Relaxed structures from a DFT study of NH2 adsorbed on bare NiSi(010), in the setting Pnma, whose b is the shortest axis

They can include metastable forms and reference structures, such as a clean host or a free molecule. Learned potentials proposed many of the starting structures, and made any amorphous part.

A slab (H2NNi40Si40), relaxed in r2SCAN+rVV10 with the first 32 atoms held:
83
Lattice="10.1792 0 0 0 11.0949 0 0 0 24" pbc="T T F"
Si 4.181 0.468 5
Si 9.271 0.468 5
Si 1.636 2.305 5
Si 6.726 2.305 5
Ni 5.048 3.819 5
Ni 10.138 3.819 5
Ni 2.503 4.502 5
Ni 7.593 4.502 5
Si 4.181 6.016 5
Si 9.271 6.016 5
Si 1.636 7.853 5
Si 6.726 7.853 5
Ni 5.048 9.367 5
Ni 10.138 9.367 5
Ni 2.503 10.049 5
Ni 7.593 10.049 5
Ni 2.586 1.046 6.674
Ni 7.676 1.046 6.674
Ni 0.041 1.728 6.674
Ni 5.131 1.728 6.674
Si 3.453 3.242 6.674
Si 8.543 3.242 6.674
Si 0.908 5.079 6.674
Si 5.998 5.079 6.674
Ni 2.586 6.593 6.674
Ni 7.676 6.593 6.674
Ni 0.041 7.276 6.674
Ni 5.131 7.276 6.674
Si 3.453 8.79 6.674
Si 8.543 8.79 6.674
Si 0.908 10.627 6.674
Si 5.998 10.627 6.674
Si 4.176 5.851 8.194
Si 9.273 5.856 8.203
Si 1.633 8.007 8.201
Si 6.727 8.019 8.204
Ni 2.469 4.405 8.346
Si 4.158 0.566 8.413
Si 9.253 0.568 8.425
Si 1.628 2.199 8.439
Si 6.715 2.212 8.417
Ni 5.029 3.729 8.369
Ni 10.121 3.725 8.368
Ni 7.564 4.408 8.352
Ni 5.015 9.475 8.381
Ni 10.107 9.462 8.355
Ni 2.485 10.14 8.373
Ni 7.57 10.146 8.382
Ni 2.581 6.6 9.644
Ni 7.677 6.609 9.644
Ni 0.041 7.253 9.647
Ni 5.13 7.251 9.623
Si 0.883 5.143 9.923
Si 5.976 5.16 9.914
Si 3.424 8.696 9.907
Si 8.521 8.712 9.917
Ni 7.622 1.101 10.243
Ni 0.002 1.68 10.239
Ni 5.086 1.699 10.185
Si 3.472 3.319 10.159
Si 8.585 3.325 10.166
Si 0.953 10.568 10.164
Si 5.974 10.592 10.196
Ni 2.569 1.1 10.283
Ni 2.465 4.932 11.536
Ni 7.558 4.943 11.528
Ni 4.99 8.936 11.492
Ni 10.114 8.945 11.506
Si 9.215 0.015 11.607
Si 6.669 2.776 11.601
Ni 4.966 4.191 11.595
Ni 10.069 4.171 11.618
Si 4.268 6.418 11.593
Si 9.371 6.398 11.601
Si 1.723 7.447 11.607
Si 6.8 7.479 11.582
Ni 2.432 9.673 11.586
Ni 7.503 9.705 11.579
Si 1.596 2.743 11.656
Si 4.124 0.076 11.79
N 4.412 0.65 13.374
H 4.301 1.613 13.652
H 4.753 0.056 14.113

A slab (H2NNi40Si40), relaxed in r2SCAN+rVV10 with the first 32 atoms held:
83
Lattice="10.1792 0 0 0 11.0949 0 0 0 24" pbc="T T F"
Si 4.181 0.468 5
Si 9.271 0.468 5
Si 1.636 2.305 5
Si 6.726 2.305 5
Ni 5.048 3.819 5
Ni 10.138 3.819 5
Ni 2.503 4.502 5
Ni 7.593 4.502 5
Si 4.181 6.016 5
Si 9.271 6.016 5
Si 1.636 7.853 5
Si 6.726 7.853 5
Ni 5.048 9.367 5
Ni 10.138 9.367 5
Ni 2.503 10.049 5
Ni 7.593 10.049 5
Ni 2.586 1.046 6.674
Ni 7.676 1.046 6.674
Ni 0.041 1.728 6.674
Ni 5.131 1.728 6.674
Si 3.453 3.242 6.674
Si 8.543 3.242 6.674
Si 0.908 5.079 6.674
Si 5.998 5.079 6.674
Ni 2.586 6.593 6.674
Ni 7.676 6.593 6.674
Ni 0.041 7.276 6.674
Ni 5.131 7.276 6.674
Si 3.453 8.79 6.674
Si 8.543 8.79 6.674
Si 0.908 10.627 6.674
Si 5.998 10.627 6.674
Si 4.152 5.836 8.202
Si 9.234 5.842 8.203
Si 1.602 8.035 8.201
Si 6.697 8.035 8.204
Si 4.175 0.572 8.37
Si 9.257 0.565 8.386
Si 1.625 2.199 8.369
Si 6.729 2.191 8.39
Ni 5.024 3.689 8.375
Ni 10.109 3.696 8.374
Ni 2.48 4.363 8.42
Ni 7.57 4.368 8.415
Ni 5.013 9.498 8.406
Ni 10.111 9.504 8.412
Ni 2.474 10.18 8.375
Ni 7.556 10.177 8.369
Ni 2.56 6.631 9.628
Ni 7.652 6.642 9.646
Ni 0.006 7.247 9.627
Ni 5.107 7.241 9.632
Si 0.848 5.176 9.825
Si 5.947 5.165 9.829
Si 3.399 8.706 9.828
Si 8.488 8.744 9.847
Ni 7.72 1.232 10.21
Ni 2.589 1.251 10.199
Ni 0.061 1.532 10.186
Ni 5.146 1.516 10.194
Si 3.833 3.391 10.449
Si 8.912 3.377 10.442
Si 1.204 10.496 10.423
Si 6.448 10.471 10.492
Si 1.347 3.018 11.318
Si 6.445 2.991 11.327
Si 3.904 10.855 11.297
Ni 2.491 4.932 11.432
Ni 7.584 4.912 11.435
Ni 5.048 8.947 11.429
Ni 10.092 8.97 11.434
Si 3.764 6.915 11.739
Si 8.864 6.907 11.743
Si 1.216 6.99 11.727
Si 8.999 11 11.702
Ni 5.042 4.947 11.838
Ni 10.133 4.95 11.836
Si 6.307 6.953 11.751
Ni 2.489 8.945 11.828
Ni 7.587 8.89 11.857
N 9.068 0.497 13.304
H 8.82 1.441 13.559
H 9.428 11.05 14.073

A slab (H2NNi40Si40), relaxed in rev-vdW-DF2 with the first 32 atoms held:
83
Lattice="10.2708 0 0 0 11.1947 0 0 0 24.216" pbc="T T F"
Si 4.219 0.472 5.045
Si 9.354 0.472 5.045
Si 1.651 2.326 5.045
Si 6.787 2.326 5.045
Ni 5.093 3.853 5.045
Ni 10.229 3.853 5.045
Ni 2.526 4.543 5.045
Ni 7.661 4.543 5.045
Si 4.219 6.07 5.045
Si 9.354 6.07 5.045
Si 1.651 7.924 5.045
Si 6.787 7.924 5.045
Ni 5.093 9.451 5.045
Ni 10.229 9.451 5.045
Ni 2.526 10.139 5.045
Ni 7.661 10.139 5.045
Ni 2.609 1.055 6.734
Ni 7.745 1.055 6.734
Ni 0.041 1.744 6.734
Ni 5.177 1.744 6.734
Si 3.484 3.271 6.734
Si 8.62 3.271 6.734
Si 0.916 5.125 6.734
Si 6.052 5.125 6.734
Ni 2.609 6.652 6.734
Ni 7.745 6.652 6.734
Ni 0.041 7.341 6.734
Ni 5.177 7.341 6.734
Si 3.484 8.869 6.734
Si 8.62 8.869 6.734
Si 0.916 10.723 6.734
Si 6.052 10.723 6.734
Si 4.21 5.925 8.293
Si 9.339 5.938 8.29
Si 1.636 8.068 8.282
Si 6.778 8.062 8.292
Ni 5.069 3.769 8.445
Ni 10.208 3.775 8.441
Ni 7.631 4.453 8.422
Ni 5.066 9.538 8.421
Ni 10.196 9.543 8.416
Ni 2.505 10.22 8.435
Ni 7.642 10.223 8.435
Si 4.193 0.561 8.483
Si 9.331 0.574 8.506
Si 1.612 2.234 8.479
Si 6.754 2.232 8.491
Ni 2.494 4.44 8.45
Ni 2.609 6.683 9.752
Ni 7.742 6.68 9.777
Ni 0.035 7.331 9.77
Ni 5.178 7.318 9.775
Si 0.896 5.212 9.991
Si 6.043 5.188 10.004
Si 3.475 8.8 10
Si 8.605 8.816 10.008
Si 8.66 3.326 10.234
Si 0.938 10.649 10.232
Si 6.091 10.647 10.236
Ni 2.563 1.086 10.254
Ni 7.705 1.102 10.306
Ni 5.125 1.692 10.308
Si 3.47 3.305 10.266
Ni 0.024 1.693 10.353
Ni 2.467 4.931 11.596
Ni 7.64 4.915 11.613
Ni 5.061 9.061 11.632
Ni 10.192 9.067 11.64
Si 4.162 0.046 11.71
Si 6.735 2.736 11.726
Ni 5.015 4.164 11.672
Ni 10.162 4.201 11.672
Si 4.295 6.388 11.705
Si 9.44 6.427 11.73
Si 1.741 7.575 11.716
Si 6.888 7.598 11.725
Ni 2.453 9.802 11.683
Ni 7.599 9.825 11.704
Si 9.312 0.073 11.76
Si 1.592 2.693 11.875
N 1.89 2.098 13.463
H 1.806 1.119 13.726
H 2.204 2.696 14.221

A slab (H2NNi40Si40), relaxed in vdW-DF2 with the first 32 atoms held:
83
Lattice="10.5823 0 0 0 11.5342 0 0 0 24.9504" pbc="T T F"
Si 4.347 0.486 5.198
Si 9.638 0.486 5.198
Si 1.701 2.396 5.198
Si 6.992 2.396 5.198
Ni 5.248 3.97 5.198
Ni 10.54 3.97 5.198
Ni 2.602 4.68 5.198
Ni 7.894 4.68 5.198
Si 4.347 6.254 5.198
Si 9.638 6.254 5.198
Si 1.701 8.164 5.198
Si 6.992 8.164 5.198
Ni 5.248 9.738 5.198
Ni 10.54 9.738 5.198
Ni 2.602 10.447 5.198
Ni 7.894 10.447 5.198
Ni 2.688 1.087 6.938
Ni 7.98 1.087 6.938
Ni 0.043 1.796 6.938
Ni 5.334 1.796 6.938
Si 3.59 3.37 6.938
Si 8.881 3.37 6.938
Si 0.944 5.28 6.938
Si 6.236 5.28 6.938
Ni 2.688 6.854 6.938
Ni 7.98 6.854 6.938
Ni 0.043 7.564 6.938
Ni 5.334 7.564 6.938
Si 3.59 9.138 6.938
Si 8.881 9.138 6.938
Si 0.944 11.048 6.938
Si 6.236 11.048 6.938
Si 6.958 2.406 8.65
Si 4.313 6.213 8.636
Si 9.596 6.228 8.631
Si 1.664 8.204 8.626
Si 6.96 8.202 8.63
Si 4.308 0.475 8.653
Si 9.62 0.49 8.682
Si 1.655 2.396 8.661
Ni 5.253 3.985 8.657
Ni 10.544 3.988 8.668
Ni 2.604 4.627 8.704
Ni 7.896 4.642 8.656
Ni 5.251 9.774 8.661
Ni 10.541 9.781 8.661
Ni 2.605 10.43 8.667
Ni 7.9 10.435 8.655
Si 0.922 5.377 10.347
Ni 2.655 6.91 10.33
Ni 7.944 6.913 10.34
Ni 5.309 7.507 10.342
Ni 10.579 7.544 10.332
Ni 2.647 1.138 10.413
Ni 7.95 1.135 10.39
Ni 5.307 1.737 10.398
Si 3.618 3.299 10.43
Si 8.906 3.316 10.401
Si 6.261 5.325 10.371
Si 3.615 9.072 10.366
Si 8.887 9.108 10.378
Si 0.959 11.083 10.414
Si 6.277 11.075 10.403
Ni 0.032 1.736 10.504
Ni 2.548 4.714 11.816
Ni 5.232 4.022 11.916
Ni 10.495 4.074 11.89
Ni 7.886 4.684 11.898
Ni 5.242 9.711 11.906
Ni 10.504 9.74 11.93
Ni 2.583 10.37 11.894
Ni 7.862 10.385 11.948
Si 4.33 0.295 12.006
Si 4.317 6.154 12.034
Si 1.677 8.248 12.049
Si 9.58 0.341 12.1
Si 6.978 2.542 12.071
Si 9.609 6.212 12.082
Si 6.994 8.231 12.074
Si 1.663 2.572 12.156
N 1.982 1.951 13.752
H 1.868 0.981 14.021
H 1.974 2.574 14.551

A slab (H2NNi40Si40), relaxed in RPBE with the first 32 atoms held:
83
Lattice="10.3644 0 0 0 11.2968 0 0 0 24.4368" pbc="T T F"
Si 4.257 0.476 5.091
Si 9.44 0.476 5.091
Si 1.666 2.347 5.091
Si 6.848 2.347 5.091
Ni 5.14 3.889 5.091
Ni 10.322 3.889 5.091
Ni 2.549 4.584 5.091
Ni 7.731 4.584 5.091
Si 4.257 6.125 5.091
Si 9.44 6.125 5.091
Si 1.666 7.996 5.091
Si 6.848 7.996 5.091
Ni 5.14 9.537 5.091
Ni 10.322 9.537 5.091
Ni 2.549 10.232 5.091
Ni 7.731 10.232 5.091
Ni 2.633 1.065 6.795
Ni 7.816 1.065 6.795
Ni 0.042 1.759 6.795
Ni 5.224 1.759 6.795
Si 3.516 3.301 6.795
Si 8.699 3.301 6.795
Si 0.924 5.171 6.795
Si 6.107 5.171 6.795
Ni 2.633 6.713 6.795
Ni 7.816 6.713 6.795
Ni 0.042 7.408 6.795
Ni 5.224 7.408 6.795
Si 3.516 8.95 6.795
Si 8.699 8.95 6.795
Si 0.924 10.82 6.795
Si 6.107 10.82 6.795
Si 4.252 5.929 8.33
Si 9.434 5.941 8.328
Si 1.659 8.187 8.323
Si 6.847 8.187 8.328
Ni 5.113 3.774 8.542
Ni 10.301 3.78 8.527
Ni 2.508 4.453 8.535
Ni 7.695 4.466 8.511
Ni 5.104 9.654 8.508
Ni 10.283 9.653 8.502
Ni 2.526 10.339 8.526
Ni 7.713 10.346 8.525
Si 4.24 0.588 8.571
Si 9.432 0.602 8.598
Si 1.64 2.23 8.57
Si 6.829 2.232 8.578
Ni 2.626 6.739 9.753
Ni 7.809 6.741 9.766
Ni 0.031 7.394 9.768
Ni 5.218 7.388 9.761
Si 0.893 5.268 10.068
Si 6.08 5.261 10.074
Si 3.487 8.859 10.074
Si 8.669 8.876 10.082
Ni 2.582 1.102 10.395
Ni 7.773 1.12 10.436
Ni 5.162 1.7 10.438
Si 3.487 3.345 10.393
Si 8.76 3.372 10.362
Si 0.955 10.732 10.356
Si 6.162 10.728 10.363
Ni 0.025 1.701 10.491
Ni 2.488 5.057 11.699
Ni 7.706 5.052 11.699
Ni 5.104 9.05 11.721
Ni 10.283 9.064 11.73
Si 6.785 2.844 11.769
Ni 5.046 4.272 11.782
Ni 10.255 4.306 11.803
Si 4.342 6.535 11.762
Si 9.537 6.562 11.789
Si 1.76 7.556 11.781
Si 6.957 7.574 11.783
Ni 2.467 9.814 11.811
Ni 7.663 9.834 11.831
Si 4.193 11.258 11.767
Si 9.388 11.294 11.829
Si 1.602 2.775 12.007
N 1.858 2.243 13.638
H 1.831 1.268 13.917
H 2.295 2.839 14.333
